Relaxed surfaces of BrSc2C7Zr10Ga4 (R-3m)

Miller indices refer to the conventional cell with roughly a = 3.3 Å, c = 119.2 Å. A slab's termination, or an adsorbate's site, needn't be the most stable one. Unless it was free, the lattice is the bulk crystal's, which may come from another functional.

A (0001) slab (2 Br, 14 C, 8 Ga, 4 Sc and 20 Zr atoms), relaxed in PBEsol:
48
Lattice="3.3223 0 0 0 5.7543 0 0 0 54.9816" pbc="T T F"
Br 0 5.692 7.62
Sc 1.661 0.919 9.618
Sc 0 3.884 9.668
C 0 1.924 10.695
C 1.661 4.796 10.741
Zr 0 0.01 12.146
Zr 1.661 2.873 12.125
C 1.661 0.964 13.523
C 0 3.839 13.521
Zr 0 1.925 14.708
Zr 1.661 4.799 14.711
Ga 0 0.002 16.971
Ga 1.661 2.876 16.972
Zr 0 1.918 19.222
Zr 1.661 4.795 19.221
C 1.661 0.958 20.475
C 0 3.836 20.475
Zr 1.661 2.876 21.724
Zr 0 5.754 21.724
Ga 0 1.918 23.983
Ga 1.661 4.795 23.983
Zr 0 0 26.241
Zr 1.661 2.877 26.241
C 1.661 0.959 27.491
C 0 3.836 27.491
Zr 0 1.918 28.74
Zr 1.661 4.795 28.74
Ga 0 0 30.999
Ga 1.661 2.878 30.999
Zr 0 1.919 33.258
Zr 1.661 4.796 33.257
C 1.661 0.96 34.507
C 0 3.837 34.507
Zr 0 0 35.76
Zr 1.661 2.878 35.761
Ga 0 1.916 38.011
Ga 1.661 4.796 38.01
Zr 1.661 2.874 40.27
Zr 0 5.748 40.273
C 1.661 0.954 41.459
C 0 3.834 41.461
Zr 0 1.908 42.836
Zr 1.661 4.799 42.857
C 1.661 2.876 44.241
C 0 5.748 44.287
Sc 0 3.788 45.313
Sc 1.661 0.999 45.364
Br 0 1.981 47.362

A (01-18) slab (4 Br, 28 C, 16 Ga, 8 Sc and 40 Zr atoms), relaxed in PBEsol with the first 60 atoms held:
96
Lattice="3.3223 0 0 0 40.7112 0 0 0 31.2088" pbc="T T F"
Sc 1.661 37.331 11.902
Zr 1.661 17.863 12.072
Zr 0 3.468 12.24
Ga 0 15.466 12.589
C 0 36.101 12.643
C 0 26.16 12.688
C 1.661 1.899 12.915
C 1.661 11.84 12.87
Ga 1.661 22.534 12.969
Ga 0 8.218 13.151
Zr 1.661 34.532 13.318
Zr 0 20.137 13.485
Sc 0 0.669 13.656
Zr 1.661 5.815 13.667
Zr 1.661 27.21 13.866
Zr 0 12.887 14.047
C 0 32.986 13.998
C 1.661 18.729 14.192
Br 1.661 39.084 14.192
Zr 0 24.571 14.336
C 0 4.471 14.385
Zr 1.661 10.248 14.517
Zr 1.661 31.643 14.717
Sc 0 36.788 14.728
Zr 0 17.32 14.898
Zr 1.661 2.926 15.065
Ga 0 29.239 15.232
Ga 1.661 14.923 15.414
C 1.661 25.618 15.514
C 1.661 35.559 15.468
C 0 1.356 15.741
C 0 11.298 15.695
Ga 0 21.992 15.794
Ga 1.661 7.676 15.977
Zr 0 33.99 16.144
Zr 1.661 19.595 16.311
Sc 1.661 0.127 16.481
Zr 0 5.273 16.492
Zr 0 26.668 16.692
C 1.661 32.444 16.824
Zr 1.661 12.345 16.873
C 0 18.187 17.017
Br 0 38.542 17.017
C 1.661 3.929 17.211
Zr 1.661 24.028 17.162
Zr 0 9.706 17.343
Zr 0 31.1 17.542
Sc 1.661 36.246 17.553
Zr 1.661 16.778 17.723
Zr 0 2.383 17.891
Ga 1.661 28.697 18.058
Ga 0 14.381 18.24
C 0 25.076 18.339
C 0 35.017 18.294
C 1.661 10.755 18.521
C 1.661 0.814 18.566
Ga 1.661 21.45 18.62
Zr 1.661 33.448 18.969
Zr 0 19.053 19.137
Sc 0 40.296 19.307
Zr 1.661 6.865 8.182
Ga 0 9.096 8.635
C 0 5.526 8.71
Zr 1.661 11.317 9.041
Zr 1.661 4.027 9.532
C 0 12.438 10.038
C 0 2.514 10.092
Ga 1.661 8.697 10.663
Sc 1.661 1.241 10.757
Zr 1.661 20.628 10.754
Zr 0 6.382 10.863
Ga 0 22.928 10.874
Br 0 39.477 10.855
Zr 1.661 13.426 11.255
C 0 19.235 11.323
C 1.661 4.987 11.561
Zr 1.661 25.107 11.621
Zr 0 10.782 11.708
Zr 1.661 26.134 19.501
Zr 0 11.808 19.587
C 0 31.929 19.648
C 1.661 17.68 19.886
Zr 0 23.49 19.954
Ga 1.661 13.988 20.335
Zr 1.661 30.534 20.346
Br 1.661 38.15 20.354
Zr 0 16.287 20.455
Ga 0 28.219 20.546
Sc 0 35.674 20.452
C 1.661 34.401 21.117
C 1.661 24.478 21.17
Zr 0 32.888 21.677
Zr 0 25.598 22.168
C 1.661 31.389 22.499
Ga 1.661 27.82 22.574
Zr 0 30.05 23.026

A (0 1 -1 11) slab (4 Br, 28 C, 16 Ga, 8 Sc and 40 Zr atoms), relaxed in PBEsol with the first 53 atoms held:
96
Lattice="3.3223 0 0 1.6611 41.35 0 0 0 29.6402" pbc="T T F"
Zr 3.322 3.014 11.83
Zr 3.322 10.357 11.784
C 3.322 18.84 12.038
Zr 3.322 34.666 12.246
Zr 3.322 27.323 12.293
C 1.661 1.402 12.396
Zr 1.661 17.386 12.646
Zr 1.661 24.658 12.582
C 1.661 33.077 12.819
C 1.661 11.323 13.03
Ga 3.322 14.96 12.998
Sc 3.322 0.125 13.051
Ga 3.322 7.691 13.064
Zr 1.661 5.258 13.414
Zr 3.322 31.687 13.444
Br 3.322 39.148 13.429
C 3.322 25.623 13.828
Ga 1.661 29.255 13.794
Sc 1.661 36.821 13.807
Ga 1.661 21.986 13.86
C 3.322 3.868 14.039
Zr 3.322 19.559 14.212
Zr 3.322 12.288 14.277
C 3.322 35.544 14.462
Zr 1.661 2.28 14.612
Zr 1.661 9.623 14.565
C 1.661 18.106 14.82
Zr 1.661 33.932 15.028
Zr 1.661 26.589 15.075
C 3.322 0.668 15.178
Zr 3.322 16.652 15.428
Zr 3.322 23.924 15.363
C 3.322 32.343 15.601
Ga 1.661 6.957 15.846
C 3.322 10.589 15.812
Ga 1.661 14.226 15.78
Sc 3.322 40.741 15.833
Zr 3.322 4.524 16.196
Zr 1.661 30.953 16.226
Br 1.661 38.414 16.211
Ga 3.322 21.252 16.642
C 1.661 24.888 16.61
Ga 3.322 28.521 16.576
Sc 3.322 36.087 16.589
C 1.661 3.134 16.821
Zr 1.661 18.825 16.994
Zr 1.661 11.554 17.059
C 1.661 34.81 17.244
Zr 3.322 8.889 17.347
Zr 3.322 1.546 17.394
C 3.322 17.372 17.602
Zr 3.322 33.198 17.81
Zr 3.322 25.855 17.857
Zr 1.661 6.684 8.017
C 3.322 5.314 8.45
Ga 3.322 8.883 8.618
Zr 1.661 3.759 9.167
Zr 1.661 11.076 9.173
C 3.322 2.215 9.623
Zr 3.322 25.29 10.067
Sc 1.661 0.894 10.201
C 3.322 12.128 10.242
Br 1.661 39.804 10.162
Ga 1.661 8.341 10.614
Zr 3.322 6.018 10.656
C 1.661 26.383 10.983
Sc 3.322 37.556 11.081
C 1.661 4.577 11.258
Ga 3.322 22.597 11.333
Zr 1.661 13.027 11.53
Zr 1.661 20.262 11.535
C 1.661 36.296 11.613
C 3.322 41.266 18.027
Ga 3.322 13.595 18.157
Zr 1.661 15.915 18.197
Zr 1.661 23.212 18.189
C 1.661 31.639 18.384
C 1.661 9.801 18.617
Sc 1.661 40.006 18.561
Ga 1.661 27.875 19.039
Zr 3.322 30.202 18.993
Ga 1.661 20.531 19.169
C 3.322 24.193 19.435
Sc 1.661 35.328 19.434
Br 3.322 37.764 19.48
Zr 3.322 10.87 19.675
Zr 3.322 18.097 19.745
C 3.322 34.01 20.014
Ga 1.661 13.081 20.151
C 1.661 16.695 20.412
Zr 1.661 25.197 20.514
Zr 1.661 32.47 20.471
Zr 3.322 15.239 20.813
Ga 3.322 27.382 21.051
C 3.322 30.926 21.196
Zr 1.661 29.563 21.645

A (1 0 -1 10) slab (4 Br, 28 C, 16 Ga, 8 Sc and 40 Zr atoms), relaxed in PBEsol with the first 58 atoms held:
96
Lattice="3.3223 0 0 0 41.1158 0 0 0 30.4872" pbc="T T F"
Zr 0 8.268 12.043
Zr 0 32.582 12.128
C 0 24.024 12.208
Zr 0 15.539 12.271
Sc 0 39.631 12.41
Sc 1.661 35.218 12.482
Zr 1.661 18.194 12.62
C 1.661 9.71 12.683
Zr 1.661 1.152 12.763
Zr 1.661 25.466 12.849
Zr 0 3.879 13.096
Zr 0 11.15 13.324
Ga 0 27.878 13.256
C 1.661 31.454 13.385
Ga 1.661 13.569 13.73
C 0 34.404 13.664
C 0 17.202 13.845
Br 1.661 37.76 13.845
C 0 0.001 14.026
Ga 1.661 20.836 13.959
C 1.661 2.951 14.304
Ga 0 6.527 14.433
Zr 0 23.255 14.365
Zr 0 30.526 14.594
Zr 1.661 8.939 14.841
Zr 1.661 33.253 14.926
C 1.661 24.695 15.006
Zr 1.661 16.21 15.069
Sc 1.661 40.302 15.207
Sc 0 35.889 15.28
Zr 0 18.866 15.418
C 0 10.381 15.481
Zr 0 1.823 15.561
Zr 0 26.137 15.647
Zr 1.661 4.55 15.893
Zr 1.661 11.821 16.122
Ga 1.661 28.549 16.054
C 0 32.125 16.183
Ga 0 14.24 16.528
C 1.661 35.075 16.461
C 1.661 17.873 16.642
Br 0 38.431 16.642
C 1.661 0.672 16.824
Ga 0 21.507 16.757
C 0 3.622 17.102
Ga 1.661 7.198 17.231
Zr 1.661 23.926 17.163
Zr 1.661 31.197 17.392
Zr 0 9.61 17.638
Zr 0 33.924 17.724
C 0 25.366 17.804
Zr 0 16.881 17.867
Sc 0 40.973 18.005
Sc 1.661 36.561 18.077
Zr 1.661 19.537 18.216
C 1.661 11.052 18.279
Zr 1.661 2.494 18.359
Zr 1.661 26.808 18.444
Zr 0 2.651 7.78
C 1.661 1.626 8.671
Ga 0 5.304 9.071
Zr 1.661 7.64 9.333
Sc 0 34.41 9.726
C 0 9.05 9.864
Zr 0 0.545 10.098
Zr 0 17.645 10.08
Zr 1.661 3.253 10.347
Zr 1.661 10.47 10.56
C 1.661 33.637 10.817
Br 0 36.817 10.762
C 1.661 16.578 10.982
Ga 0 12.9 11.17
C 1.661 40.528 11.222
Ga 0 20.286 11.417
C 0 2.257 11.535
Ga 1.661 5.849 11.595
Zr 1.661 22.616 11.67
Zr 0 12.46 18.817
Ga 0 29.226 18.892
C 1.661 32.818 18.952
Ga 1.661 14.79 19.07
Ga 1.661 22.176 19.317
C 0 35.664 19.265
C 0 18.498 19.505
C 0 1.439 19.67
Br 1.661 39.374 19.725
Zr 0 24.605 19.927
Zr 0 31.823 20.14
Zr 1.661 17.43 20.407
Zr 1.661 34.531 20.389
C 1.661 26.026 20.623
Sc 1.661 0.666 20.761
Zr 0 27.435 21.155
Ga 1.661 29.772 21.416
C 0 33.45 21.816
Zr 1.661 32.425 22.707

A (10-17) slab (4 Br, 28 C, 16 Ga, 8 Sc and 40 Zr atoms), relaxed in PBEsol with the first 43 atoms held:
96
Lattice="3.3223 0 0 -1.6611 40.5414 0 0 0 28.3625" pbc="T T F"
Ga 0 22.22 11.709
Zr 0 10.291 11.767
C 0 32.852 11.869
Zr 1.661 3.142 11.995
Zr 1.661 24.606 12.281
C 1.661 35.776 12.35
Zr 0 5.84 12.514
C 1.661 11.685 12.505
Zr 0 17.529 12.497
Br 0 39.112 12.763
Zr 1.661 20.154 13.028
C 0 25.998 13.02
Zr 1.661 31.843 13.011
C 0 1.906 13.175
Zr 0 13.077 13.244
Zr 0 34.541 13.53
C 1.661 4.83 13.656
Ga 1.661 15.462 13.816
Zr 1.661 27.392 13.758
Ga 0 8.389 14.031
Sc 1.661 37.147 14.065
C 0 19.08 14.181
Sc 1.661 1.012 14.297
Ga 0 29.77 14.331
Ga 1.661 22.697 14.546
Zr 1.661 10.767 14.604
C 1.661 33.329 14.706
Zr 0 3.619 14.832
Zr 0 25.082 15.118
C 0 36.253 15.188
C 0 12.162 15.343
Zr 1.661 18.005 15.334
Zr 1.661 6.316 15.352
Br 1.661 39.588 15.6
Zr 0 32.32 15.848
Zr 0 20.63 15.866
C 1.661 26.474 15.857
C 1.661 2.383 16.012
Zr 1.661 13.554 16.082
Zr 1.661 35.017 16.368
C 0 5.307 16.494
Zr 0 27.868 16.595
Ga 0 15.939 16.654
C 0 1.052 7.798
Sc 1.661 0.052 8.394
C 0 17.937 8.877
Zr 1.661 9.931 9.07
Zr 0 2.537 9.253
C 1.661 32.289 9.395
Ga 0 7.725 9.5
Zr 0 24.242 9.54
C 0 11.31 9.642
Br 1.661 38.406 9.615
Zr 1.661 16.948 9.658
Ga 1.661 21.966 9.694
Zr 1.661 5.481 9.801
Zr 0 19.604 10.11
Zr 0 31.293 10.145
C 1.661 25.601 10.151
C 1.661 1.429 10.327
Zr 1.661 12.647 10.46
Zr 1.661 33.927 10.738
C 0 4.365 10.761
Zr 0 26.95 10.969
Ga 0 14.993 11.173
Sc 0 36.706 11.227
C 1.661 18.576 11.331
Sc 0 0.489 11.424
Ga 1.661 7.98 11.535
Ga 1.661 29.301 11.646
Ga 1.661 8.861 16.717
Ga 1.661 30.18 16.831
Sc 0 37.671 16.937
C 1.661 19.593 17.014
Sc 0 1.453 17.136
Ga 0 23.14 17.24
Zr 0 11.219 17.399
Zr 1.661 4.233 17.624
C 0 33.793 17.601
Zr 1.661 25.503 17.902
C 1.661 36.73 18.035
Zr 0 18.54 18.149
Zr 0 6.868 18.218
C 1.661 12.579 18.211
Zr 1.661 21.172 18.545
Zr 1.661 32.676 18.56
Ga 1.661 16.255 18.71
C 0 26.843 18.72
Br 0 40.291 18.75
Zr 0 13.946 18.815
Ga 0 30.432 18.869
C 1.661 5.871 18.967
Zr 0 35.621 19.108
Zr 1.661 28.223 19.289
Sc 1.661 38.105 19.97
C 0 37.104 20.566
